Relaxed crystal structures

Tb2CuGe4O12 (P-1), relaxed in r2SCAN:
{"group": "P-1", "cell": {"a": 4.919, "b": 7.232, "c": 7.943, "alpha": 66.4, "beta": 87.1, "gamma": 77.28}, "sites": [["Tb", "2i", 0.0481, 0.7685, 0.4533], ["Cu", "1a", 0, 0, 0], ["Ge", "2i", 0.4208, 0.3829, 0.7961], ["Ge", "2i", 0.4608, 0.1677, 0.2218], ["O", "2i", 0.2192, 0.4214, 0.608], ["O", "2i", 0.2293, 0.0653, 0.3875], ["O", "2i", 0.2474, 1.0058, 0.7985], ["O", "2i", 0.2522, 0.7736, 0.1905], ["O", "2i", 0.2659, 0.3053, 0.0103], ["O", "2i", 0.4157, 0.6546, 0.7148]]}

CaGe2B2O8 (Pnma), relaxed in r2SCAN:
{"group": "Pnma", "cell": {"a": 8.098, "b": 7.966, "c": 9.007}, "sites": [["Ca", "4c", 0.3808, 0.25, 0.0716], ["B", "8d", 0.2506, 0.4158, 0.4206], ["Ge", "8d", 0.0451, 0.9472, 0.191], ["O", "8d", 0.195, 0.9996, 0.0603], ["O", "8d", 0.118, 0.9632, 0.3729], ["O", "8d", 0.3834, 0.0904, 0.3114], ["O", "4c", 0.5412, 0.25, 0.6605], ["O", "4c", 0.1765, 0.25, 0.4386]]}
